Relaxed structures from a DFT study of H2S adsorbed on Si0.5Ge0.5(100), with OH on each dimer's Si and H on its Ge, on alternate sides of the row

They can include metastable forms and reference structures, such as a clean host or a free molecule. Learned potentials proposed many of the starting structures, and made any amorphous part.

A slab (Ge28H26O4SSi28), relaxed in r2SCAN+rVV10 with the first 32 atoms held:
87
Lattice="11.0667 0 0 0 11.0667 0 0 0 28" pbc="T T F"
H 3.598 0.842 5.015
H 9.121 0.841 5.006
H 4.704 1.916 5.021
H 10.257 1.954 5.036
H 0.807 3.582 5.037
H 6.372 3.599 5.017
H 1.93 4.685 5.029
H 7.483 4.721 5.046
H 9.133 6.326 5.044
H 3.584 6.371 5
H 4.724 7.489 5.036
H 10.237 7.505 5.044
H 0.831 9.102 5.049
H 6.342 9.119 5.042
H 1.928 10.234 5.017
H 7.467 10.225 5.018
Ge 2.767 0 5.959
Ge 8.3 0 5.959
Si 0 2.767 5.959
Ge 5.533 2.767 5.959
Ge 2.767 5.533 5.959
Si 8.3 5.533 5.959
Si 0 8.3 5.959
Si 5.533 8.3 5.959
Si 1.383 1.383 7.343
Ge 6.917 1.383 7.343
Si 4.15 4.15 7.343
Ge 9.683 4.15 7.343
Si 1.383 6.917 7.343
Si 6.917 6.917 7.343
Ge 4.15 9.683 7.343
Ge 9.683 9.683 7.343
Si 2.722 2.809 8.675
Si 0.048 5.517 8.702
Ge 5.537 5.529 8.721
Ge 2.754 8.276 8.742
Si 8.258 8.305 8.688
Si 5.546 11.052 8.714
Ge 0.002 0.04 8.761
Ge 8.334 2.737 8.787
Ge 4.114 1.388 9.988
Ge 9.665 6.905 9.99
Si 1.365 4.132 10.131
Si 6.937 4.159 10.063
Si 1.398 9.695 10.063
Si 9.72 1.396 10.225
Ge 4.163 6.915 10.217
Ge 6.905 9.672 10.163
Ge 5.532 2.777 11.375
Si 8.289 5.537 11.358
Ge 11.054 8.322 11.381
Si 2.771 11.054 11.361
Si 0.035 2.767 11.572
Ge 2.722 5.497 11.614
Si 5.537 8.306 11.626
Ge 8.341 11.061 11.629
Si 1.45 1.29 12.813
Si 6.987 6.846 12.823
Si 4.084 9.76 12.837
Ge 6.835 1.432 12.933
Ge 9.651 4.242 12.858
Ge 1.289 6.978 12.949
Si 9.764 9.611 12.92
Ge 4.208 4.082 12.955
Si 5.011 0.427 14.114
Ge 3.265 2.159 14.135
Ge 7.781 3.329 14.145
Si 6.058 5.084 14.093
Ge 8.786 7.778 14.117
Ge 2.258 8.886 14.124
Si 0.486 10.606 14.082
Si 10.522 6.053 14.174
H 8.344 8.142 15.545
H 2.835 2.488 15.581
H 8.164 2.995 15.599
O 5.584 5.538 15.63
H 2.662 8.549 15.572
O 5.379 10.937 15.633
O -0.001 11.052 15.605
O 10.798 5.676 15.748
H 0.642 5.457 16.02
H 0.598 0.549 16.102
H 6.21 6.068 16.134
H 5.942 0.431 16.174
H 3.681 5.372 16.399
S 2.592 5.258 17.191
H 2.56 6.58 17.429

A slab (Ge28H26O4SSi28), relaxed in r2SCAN+rVV10 with the first 32 atoms held:
87
Lattice="11.0667 0 0 0 11.0667 0 0 0 28" pbc="T T F"
H 3.598 0.842 5.015
H 9.121 0.841 5.006
H 4.704 1.916 5.021
H 10.257 1.954 5.036
H 0.807 3.582 5.037
H 6.372 3.599 5.017
H 1.93 4.685 5.029
H 7.483 4.721 5.046
H 9.133 6.326 5.044
H 3.584 6.371 5
H 4.724 7.489 5.036
H 10.237 7.505 5.044
H 0.831 9.102 5.049
H 6.342 9.119 5.042
H 1.928 10.234 5.017
H 7.467 10.225 5.018
Ge 2.767 0 5.959
Ge 8.3 0 5.959
Si 0 2.767 5.959
Ge 5.533 2.767 5.959
Ge 2.767 5.533 5.959
Si 8.3 5.533 5.959
Si 0 8.3 5.959
Si 5.533 8.3 5.959
Si 1.383 1.383 7.343
Ge 6.917 1.383 7.343
Si 4.15 4.15 7.343
Ge 9.683 4.15 7.343
Si 1.383 6.917 7.343
Si 6.917 6.917 7.343
Ge 4.15 9.683 7.343
Ge 9.683 9.683 7.343
Si 2.722 2.809 8.675
Si 0.048 5.517 8.702
Ge 5.537 5.529 8.721
Ge 2.754 8.276 8.742
Si 8.257 8.305 8.688
Si 5.546 11.052 8.714
Ge 0.002 0.041 8.761
Ge 8.334 2.737 8.787
Ge 4.114 1.388 9.989
Ge 9.666 6.906 9.989
Si 1.364 4.132 10.131
Si 6.937 4.159 10.063
Si 1.398 9.696 10.062
Si 9.72 1.396 10.225
Ge 4.162 6.915 10.216
Ge 6.905 9.673 10.163
Ge 5.532 2.777 11.376
Si 8.29 5.537 11.358
Ge 11.054 8.322 11.38
Si 2.771 11.053 11.361
Si 0.035 2.768 11.572
Ge 2.721 5.497 11.613
Si 5.536 8.307 11.625
Ge 8.342 11.062 11.629
Si 1.45 1.29 12.813
Si 6.987 6.847 12.821
Si 4.084 9.76 12.837
Ge 6.835 1.433 12.934
Ge 9.651 4.242 12.86
Ge 1.289 6.979 12.949
Si 9.765 9.612 12.919
Ge 4.208 4.084 12.955
Si 5.012 0.427 14.113
Ge 3.266 2.159 14.134
Ge 7.78 3.332 14.146
Si 6.058 5.088 14.093
Ge 8.786 7.779 14.116
Ge 2.259 8.887 14.126
Si 0.487 10.606 14.083
Si 10.522 6.056 14.173
H 8.343 8.141 15.545
H 2.836 2.483 15.582
H 8.162 2.999 15.601
O 5.585 5.548 15.628
H 2.665 8.55 15.572
O 5.377 10.937 15.633
O 0.003 11.055 15.605
O 10.797 5.678 15.747
H 0.64 5.461 16.019
H 0.604 0.551 16.1
H 6.208 6.087 16.125
H 5.932 0.434 16.178
H 3.68 5.348 16.391
S 2.59 5.18 17.172
H 2.57 6.476 17.522

A slab (Ge28H26O4SSi28), relaxed in r2SCAN+rVV10 with the first 32 atoms held:
87
Lattice="11.0667 0 0 0 11.0667 0 0 0 28" pbc="T T F"
H 3.598 0.842 5.015
H 9.121 0.841 5.006
H 4.704 1.916 5.021
H 10.257 1.954 5.036
H 0.807 3.582 5.037
H 6.372 3.599 5.017
H 1.93 4.685 5.029
H 7.483 4.721 5.046
H 9.133 6.326 5.044
H 3.584 6.371 5
H 4.724 7.489 5.036
H 10.237 7.505 5.044
H 0.831 9.102 5.049
H 6.342 9.119 5.042
H 1.928 10.234 5.017
H 7.467 10.225 5.018
Ge 2.767 0 5.959
Ge 8.3 0 5.959
Si 0 2.767 5.959
Ge 5.533 2.767 5.959
Ge 2.767 5.533 5.959
Si 8.3 5.533 5.959
Si 0 8.3 5.959
Si 5.533 8.3 5.959
Si 1.383 1.383 7.343
Ge 6.917 1.383 7.343
Si 4.15 4.15 7.343
Ge 9.683 4.15 7.343
Si 1.383 6.917 7.343
Si 6.917 6.917 7.343
Ge 4.15 9.683 7.343
Ge 9.683 9.683 7.343
Si 2.724 2.808 8.674
Si 0.047 5.517 8.702
Ge 5.539 5.527 8.722
Ge 2.755 8.274 8.742
Si 8.256 8.306 8.688
Si 5.547 11.051 8.714
Ge -0.001 0.042 8.761
Ge 8.332 2.738 8.787
Ge 4.12 1.39 9.989
Ge 9.661 6.904 9.989
Si 1.366 4.132 10.129
Si 6.935 4.155 10.069
Si 1.398 9.697 10.057
Si 9.715 1.395 10.226
Ge 4.168 6.915 10.216
Ge 6.905 9.672 10.166
Ge 5.537 2.772 11.387
Si 8.283 5.539 11.363
Ge 11.051 8.326 11.373
Si 2.775 11.052 11.353
Ge 8.333 0 11.637
Si 0.035 2.767 11.566
Ge 2.732 5.491 11.608
Si 5.538 8.308 11.63
Si 1.456 1.296 12.8
Si 6.983 6.843 12.836
Si 4.093 9.773 12.833
Ge 9.636 4.226 12.854
Ge 1.295 6.98 12.925
Si 9.763 9.613 12.918
Ge 6.828 1.426 12.961
Ge 4.212 4.08 12.96
Si 4.993 0.44 14.149
Ge 3.252 2.166 14.14
Si 6.042 5.094 14.124
Si 10.542 6.024 14.136
Ge 8.805 7.766 14.114
Ge 2.268 8.882 14.108
Si 0.504 10.601 14.051
Ge 7.768 3.336 14.159
H 2.801 2.501 15.575
H 8.186 3.012 15.606
O 5.563 5.542 15.647
H 8.378 8.122 15.554
H 2.648 8.55 15.562
O 0.035 11.054 15.591
O 10.888 5.485 15.665
O 5.285 11.063 15.703
H 6.209 10.969 16
H 0.66 0.524 16.087
H 6.136 6.151 16.121
H 0.374 6.051 16.211
H 9.229 10.972 16.39
S 8.14 10.913 17.19
H 8.109 1.18 17.341
